Relaxed structures: amorphous Ti71Zr29 oxide

A learned potential made each cell by melting and quenching, and DFT then relaxed it at 0 K.

A cell of the glass, with its volume free (O68Ti24Zr10), relaxed in r2SCAN+rVV10:
102
Lattice="10.6408 0 0 0 10.6408 0 0 0 10.6408" pbc="T T T"
Zr 9.444 9.286 0.119
Ti 2.512 9.278 0.15
O 4.417 5.242 0.268
O 0.449 6.006 0.399
O 9.328 4.172 0.908
Ti 9.582 2.129 0.956
O 6.959 6.054 1.01
O 10.068 0.357 1.22
O 5.755 0.949 1.206
O 2.647 7.708 1.199
O 3.231 2.666 1.283
Ti 7.495 4.421 1.543
Ti 6.539 7.785 1.602
O 2.113 10.381 1.617
O 7.942 8.973 1.697
O 0.539 2.75 1.848
Ti 0.256 4.606 1.757
O 2.221 5.165 1.78
O 10.551 8.527 1.806
O 7.997 2.222 1.908
O 5.774 3.615 1.974
Ti 4.244 4.678 2.152
Zr 1.277 7.144 2.592
Ti 0.528 10.162 2.609
O 5.473 8.757 2.723
Ti 6.371 1.873 2.783
O 4.871 6.154 2.899
O 10.349 5.792 3.041
Zr 2.446 2.154 3.098
O 7.976 4.651 3.228
O 4.213 1.205 3.449
O 7.286 7.214 3.4
O 6.738 0.272 3.69
O 3.665 3.836 3.718
O 9.561 10.304 3.735
O 1.271 8.775 3.817
Zr 7.842 9.208 3.848
O 1.127 0.799 3.95
O 1.355 3.562 4.306
O 2.015 6.229 4.3
O 6.552 2.776 4.428
Ti 5.43 7.204 4.409
Zr 4.844 10.179 4.414
O 3.81 8.338 4.505
Zr 8.598 5.925 4.56
O 9.6 2.357 4.739
Ti 2.806 4.893 5.045
Ti 10.111 0.703 5.196
O 9.071 7.928 5.205
O 6.261 8.748 5.162
Ti 2.233 8.88 5.393
O 4.309 6.046 5.597
O 6.759 6.015 5.619
Ti 0.136 3.446 5.675
O 9.689 4.855 5.848
O 3.195 10.39 5.777
O 5.428 0.646 6.187
O 0.407 9.777 6.236
O 8.624 10.53 6.159
Zr 6.25 2.436 6.265
O 4.499 3.605 6.434
O 1.868 4.267 6.641
O 2.184 7.566 6.612
O 0.31 1.849 6.748
Ti 9.46 8.856 6.738
Ti 5.52 5.407 6.885
O 7.928 1.946 7.54
O 6.608 4.02 7.686
Zr 4.137 10.616 7.732
Ti 3.096 3.628 7.834
O 4.902 8.728 7.751
O 7.69 8.914 7.814
O 10.279 7.683 7.917
O 2.88 1.728 7.99
O 2.243 9.812 8.096
Ti 7.915 0.175 8.239
Zr 0.869 0.619 8.249
O 4.072 5.208 8.323
Ti 1.622 7.933 8.261
O 6.229 6.321 8.467
O 9.283 4.847 8.646
O 9.72 10.314 8.629
O 5.991 0.48 8.676
Ti 6.249 8.09 8.677
Ti 8.232 3.397 8.822
O 1.258 6.138 8.755
O 4.632 2.894 9.397
Ti 10.061 6.305 9.357
O 3.042 7.746 9.47
O 2.264 3.807 9.597
Ti 5.437 4.47 9.576
O 9.29 2.212 9.777
O 0.852 9.02 10.038
O 3.88 10.584 10.05
O 1.364 1.277 10.057
O 8.89 7.468 10.098
O 7.777 10.46 10.13
Ti 2.95 2.137 10.236
O 7.084 3.793 10.191
Zr 2.518 5.926 10.363
O 5.896 8.577 10.504
Ti 5.841 10.543 10.49

A cell of the glass, with its volume free (O68Ti24Zr10), relaxed in r2SCAN+rVV10:
102
Lattice="10.6893 0 0 0 10.6893 0 0 0 10.6893" pbc="T T T"
Zr 6.783 3.198 -0.001
O 6.073 5.048 0.018
Zr 7.807 6.353 0.002
Ti 2.863 3.269 0.068
Ti 8.895 0.93 0.155
O 4.615 2.778 0.446
O 0.844 3.697 0.615
O 8.763 2.735 0.875
Ti 2.336 7.756 0.92
Ti 7.17 9.048 0.864
O 8.747 8.095 1.078
O 6.352 7.318 1.199
O 1.891 9.619 1.193
O 7.497 0.244 1.376
O 10.254 10.686 1.398
O 8.942 5.556 1.541
O 1.628 6.15 1.526
O 2.8 3.512 1.968
O 6.577 3.201 2.119
Ti 1.106 4.567 2.253
O 4.724 5.33 2.318
Ti 4.699 3.617 2.419
O 5.909 9.394 2.466
Ti 9.493 7.009 2.594
O 3.329 7.741 2.638
Ti 0.803 10.124 2.693
O 1.68 1.117 2.802
Ti 8.492 3.24 2.759
O 0.322 8.263 2.761
Zr 5.297 7.256 2.915
Ti 6.441 0.377 2.958
O 4.739 1.131 3.019
O 10.496 3.188 2.966
O 10.671 5.868 3.431
O 8.069 1.75 3.67
O 8.165 7.646 3.728
O 2.068 4.881 3.908
O 8.194 4.486 3.98
Zr 1.735 6.994 3.954
Ti 3.237 0.681 4.07
Ti 0.603 2.02 4.124
O 2.112 9.819 4.22
O 10.499 0.318 4.418
O 4.809 3.549 4.428
O 6.018 5.981 4.421
O 7.157 10.401 4.565
O 2.345 2.264 4.85
O 5.604 8.316 4.939
Ti 7.557 8.632 5.077
Zr 6.705 4.15 5.231
O 3.481 6.377 5.254
Zr 3.098 4.164 5.446
O 0.765 7.787 5.417
O 4.163 0.181 5.529
O 10.035 2.607 5.501
Zr 8.609 0.871 5.656
Ti 5.112 6.834 5.915
O 9.077 9.444 5.867
Zr 0.698 9.619 6.115
O 7.068 2.259 6.22
Ti 10.115 4.096 6.63
O 1.332 4.314 6.606
O 8.281 4.485 6.626
O 6.056 5.355 6.766
O 7.549 7.696 6.752
O 1.859 0.86 6.963
O 10 6.029 7.127
O 2.511 9.095 7.057
Ti 3.563 0.087 7.244
O 10.062 0.514 7.284
O 7.421 0.059 7.371
O 3.703 4.45 7.392
Ti 8.064 6.108 7.559
O 4.734 1.434 7.808
O 4.617 7.096 7.758
O 10.58 8.68 7.835
Ti 6.469 1.659 7.913
O 10.174 3.094 8.105
O 2.001 6.632 8.162
Zr 8.554 9.238 8.159
Ti 0.675 1.399 8.308
Ti 2.068 4.715 8.364
Ti 0.199 6.971 8.55
Ti 3.4 8.201 8.492
O 4.314 9.722 8.604
O 6.131 3.408 8.681
Zr 5.168 5.193 8.789
O 6.806 6.368 8.863
O 1.971 2.828 9.085
O 9.003 7.173 9.093
O 0.409 5.155 9.324
O 1.402 10.683 9.347
O 7.453 1.454 9.666
O 8.476 4.476 9.808
O 7.075 8.976 9.804
O 9.39 10.087 9.829
O 3.298 4.831 9.919
O 10.336 1.74 9.993
Ti 10.117 3.657 10.034
O 3.525 7.664 10.328
O 0.806 7.958 10.294
Ti 0.466 9.756 10.53

A cell of the glass, with its volume free (O66Ti24Zr9), relaxed in r2SCAN+rVV10:
99
Lattice="10.5043 0 0 0 10.5043 0 0 0 10.5043" pbc="T T T"
O 8.789 10.451 0.191
O 4.129 1.126 0.282
O 4.794 9.18 0.344
O 2.061 6.656 0.371
Ti 6.305 7.91 0.492
Ti 8.007 1.601 0.895
O 1.037 4.329 1.024
O 8.816 5.368 1.105
O 4.703 6.974 1.108
O 10.419 8.255 1.056
O 1.067 0.411 1.187
O 6.44 0.923 1.324
O 5.205 3.28 1.286
Zr 0.13 6.361 1.365
Ti 4.911 5.166 1.567
O 7.473 8.419 1.694
Zr 9.207 9.387 2.052
O 2.76 2.207 2.348
O 9.024 0.959 2.369
O 7.983 3.175 2.355
Zr 4.796 1.506 2.475
O 6.432 5.468 2.561
O 3.521 4.985 2.695
Ti 1.683 0.572 2.826
Zr 1.567 3.719 2.934
Ti 8.17 5.091 2.853
O 3.457 10.398 2.863
O 1.259 5.966 3.18
O 9.404 6.645 3.165
O 0.641 9.577 3.521
O 0.605 1.932 3.607
Ti 9.183 2.389 3.602
O 9.985 4.18 3.574
O 3.71 7.901 3.614
O 5.801 0.193 3.78
O 4.912 2.869 4.037
Ti 3.029 6.333 3.97
O 8.609 9.239 4.089
Ti 4.396 9.509 4.33
Ti 10.427 5.973 4.699
O 8.12 1.88 4.904
O 2.336 4.027 4.852
O 8.096 5.371 4.934
Ti 10.282 9.087 5.076
O 5.904 8.844 5.326
Zr 7.387 10.461 5.261
Ti 4.396 3.801 5.407
O 4.171 5.728 5.393
O 1.821 6.678 5.396
O 3.533 0.092 5.491
O 9.953 7.41 5.884
O 9.541 10.476 5.95
O 0.116 4.765 6.077
O 5.917 1.172 6.397
O 6.038 3.984 6.467
O 3.775 8.224 6.493
O 1.207 9.5 6.457
O 0.59 2.092 6.564
O 3.419 2.698 6.555
Ti 1.485 3.718 6.588
Ti 7.413 5.339 6.553
Ti 3.02 6.521 6.815
Ti 4.12 1.045 6.936
O 6.206 6.707 6.99
Ti 5.779 8.426 7.111
Ti 0.322 0.454 7.245
O 7.347 9.52 7.154
O 8.365 3.847 7.726
O 2.673 4.925 7.656
O 8.698 1.23 7.826
Zr 6.801 2.442 7.793
O 1.521 7.411 7.833
Ti 2.653 9.078 7.831
O 2.399 0.511 7.925
O 8.521 6.293 7.876
Ti 10.145 7.241 8.06
O 4.638 9.872 8.116
O 0.6 3.843 8.465
O 9.747 8.977 8.463
O 4.859 1.866 8.577
Ti 9.742 2.669 8.618
O 3.845 7.355 8.752
Ti 8.245 10.061 8.911
O 0.293 1.151 9.085
O 6.974 1.037 9.431
O 6.356 3.759 9.377
O 6.789 9.023 9.488
Zr 8.177 5.107 9.647
O 10.29 6.113 9.613
O 2.652 2.865 9.748
O 2.395 9.319 9.731
Ti 5.371 0.098 9.769
Zr 1.949 4.82 9.755
Zr 2.104 0.908 10.05
Ti 4.615 3.128 10.038
O 8.884 2.984 10.185
O 6.802 6.367 10.165
O 4.008 4.867 10.275
Ti 3.398 7.811 10.411

A cell of the glass, with its volume free (O68Ti24Zr10), relaxed in r2SCAN+rVV10:
102
Lattice="10.5096 0 0 0 10.5096 0 0 0 10.5096" pbc="T T T"
O 7.014 1.697 0.273
Zr 7.985 5.138 0.451
Zr 0.309 7.659 0.528
O 9.427 0.236 0.762
O 1.551 9.145 0.798
Zr 4.715 5.91 0.944
O 3.244 4.476 1.025
Zr 3.477 9.09 1.008
Ti 9.91 2.196 1.095
O 6.136 4.297 1.131
O 5.499 9.825 1.172
O 0.878 3.089 1.304
O 8.536 3.364 1.506
Ti 6.553 2.62 1.726
O 3.375 7.244 2.044
O 9.78 8.344 2.081
O 8.033 6.074 2.279
O 0.688 6.278 2.329
Zr 1.802 4.532 2.467
Ti 9.027 10.047 2.474
O 5.147 1.713 2.567
O 7.513 0.874 2.755
O 7.481 8.917 2.764
O 9.819 1.474 2.93
O 5.45 6.176 2.884
O 3.734 9.861 3.052
Zr 5.837 10.165 3.185
O 3.127 3.008 3.44
Ti 7.187 7.102 3.441
O 6.74 3.234 3.79
Ti 3.97 6.98 3.762
O 0.685 3.577 3.932
Zr 0.102 7.576 3.86
Ti 8.434 2.024 4.011
O 2.917 5.474 4.069
O 9.94 9.635 4.062
O 1.415 0.527 4.219
O 2.024 8.201 4.201
O 5.594 8.257 4.175
Ti 4.766 2.479 4.292
Ti 1.978 2.254 4.726
O 8.665 7.298 4.657
Ti 2.782 9.797 4.674
O 8.847 3.699 4.791
O 6.002 1.036 4.961
O 6.651 6.131 5.164
Ti 7.059 4.372 5.321
O 0.159 5.984 5.315
O 3.544 1.501 5.357
O 4.909 4.067 5.369
O 8.675 0.984 5.467
Ti 10.503 0.052 5.631
Ti 0.043 4.22 5.56
O 3.88 6.955 5.67
O 4.191 9.495 5.858
O 2.008 3.862 5.974
Ti 3.392 5.111 6.014
O 0.585 1.829 6.091
Zr 5.747 7.834 6.27
O 10.031 8.609 6.263
O 6.999 9.514 6.357
O 1.676 9.827 6.408
Ti 9.065 6.832 6.521
Ti 6.856 0.71 6.609
O 8.48 5.07 6.749
O 6.846 3.267 6.85
O 5.114 5.868 7.311
O 10.314 3.66 7.433
O 2.487 5.697 7.683
O 7.616 7.387 7.658
Zr 3.491 10.064 7.713
O 10.303 0.174 7.753
O 10.443 6.763 7.845
Ti 0.566 8.701 7.794
O 5.414 0.605 7.868
O 4.109 3.274 7.943
Ti 5.549 4.258 8.04
O 4.875 8.298 8.041
O 8.081 1.52 8.112
Ti 0.811 1.977 8.059
Ti 8.463 3.474 8.112
O 2.333 1.161 8.236
O 2.309 8.294 8.293
Ti 3.715 6.874 8.518
Ti 0.671 5.128 8.793
O 1.635 3.492 9.124
O 7.102 4.191 9.177
Ti 9.148 0.217 9.313
O 10.093 8.967 9.391
O 9.487 4.527 9.546
O 4.505 5.054 9.524
Ti 7.565 7.821 9.459
O 7.465 9.699 9.514
O 10.085 1.881 9.617
Ti 3.417 3.456 9.774
O 3.823 10.075 9.767
Zr 5.661 0.482 9.94
O 1.233 6.042 10.173
O 4.412 2.137 10.347
O 8.916 6.954 10.308
O 3.847 7.403 10.259
O 6.458 6.719 10.399

A cell of the glass, with its volume free (O68Ti24Zr10), relaxed in r2SCAN+rVV10:
102
Lattice="10.5658 0 0 0 10.5658 0 0 0 10.5658" pbc="T T T"
O 9.338 1.668 0.126
O 3.455 3.337 0.072
Ti 1.651 3.937 0.225
O 7.993 5.941 0.242
O 3.513 7.295 0.157
O 7.812 9.871 0.16
O 6.054 8.105 0.307
O 9.784 8.397 0.308
O 5.8 3.189 0.757
O 8.188 3.597 1.092
Ti 9.386 5.006 1.167
O 5.131 0.386 1.252
Ti 4.497 4.479 1.252
O 1.804 8.51 1.347
Ti 6.561 9.625 1.382
O 0.036 6.371 1.542
O 0.498 3.883 1.624
O 2.647 5.13 1.825
O 10.37 10.426 1.784
Ti 8.643 1.959 1.952
O 5.067 6.163 2.021
Zr 3.238 7.326 2.245
Zr 10.52 8.318 2.219
O 7.553 0.557 2.428
O 7.77 8.421 2.358
O 4.417 8.93 2.604
O 2.389 0.917 2.666
O 10.164 2.145 3.036
Ti 0.865 5.196 3.008
Ti 3.973 0.089 3.101
O 4.988 3.961 3.137
Ti 0.655 0.605 3.212
O 9.512 4.914 3.163
O 1.44 6.981 3.538
O 7.858 2.72 3.669
O 5.27 1.306 3.761
Ti 5.384 5.685 3.783
O 1.021 9.475 3.916
O 9.648 7.827 4.122
Ti 7.818 8.069 4.11
O 6.964 6.441 4.245
O 3.843 6.536 4.242
O 9.314 0.204 4.546
Zr 7.338 0.918 4.607
O 0.903 4.309 4.643
Ti 4.896 2.87 4.676
Zr 9.476 3.466 4.739
O 6.744 9.443 4.721
O 3.563 10.182 4.831
O 3.207 2.806 5.119
Ti 0.79 8.072 5.164
O 0.595 1.856 5.544
O 5.355 4.956 5.657
O 6.108 2.266 5.912
O 8.408 4.765 5.879
O 8.628 2.082 6.136
O 2.46 7.957 6.126
Ti 9.925 0.658 6.228
Ti 1.805 3.349 6.206
Ti 3.731 6.611 6.173
O 4.985 8.009 6.214
O 7.854 7.638 6.3
O 10.491 9.305 6.349
Ti 7.061 5.738 6.372
O 0.11 6.772 6.437
Ti 3.574 9.638 6.522
O 2.538 5.087 6.737
O 7.705 0.006 6.783
Ti 6.421 9.131 6.814
O 5.182 10.455 7.082
O 2.242 0.08 7.196
Ti 9.414 8 7.261
O 0.199 3.744 7.47
Zr 6.893 1.739 7.7
O 2.691 2.731 7.74
O 4.335 6.292 7.97
O 6.916 5.413 8.108
O 10.226 1.065 8.228
Zr 0.481 5.708 8.237
Zr 3.828 4.365 8.534
O 6.468 8.215 8.454
O 5.462 3.113 8.645
O 9.254 6.678 8.562
O 9.038 9.204 8.59
Ti 2.121 1.069 8.734
O 8.145 3.039 8.722
O 3.706 8.769 8.777
O 1.214 7.516 8.902
Ti 9.988 2.769 9.008
O 2.106 5.1 9.413
Ti 4.857 7.499 9.431
O 3.653 0.901 9.519
O 6.412 0.922 9.478
O 1.329 10.195 9.805
O 1.162 2.397 9.861
Zr 6.952 4.318 9.892
O 10.246 4.516 9.937
Ti 2.2 8.497 9.944
Zr 8 7.865 9.965
O 5.095 5.33 10.146
Zr 9.87 10.366 10.133
Ti 5.086 1.617 10.405
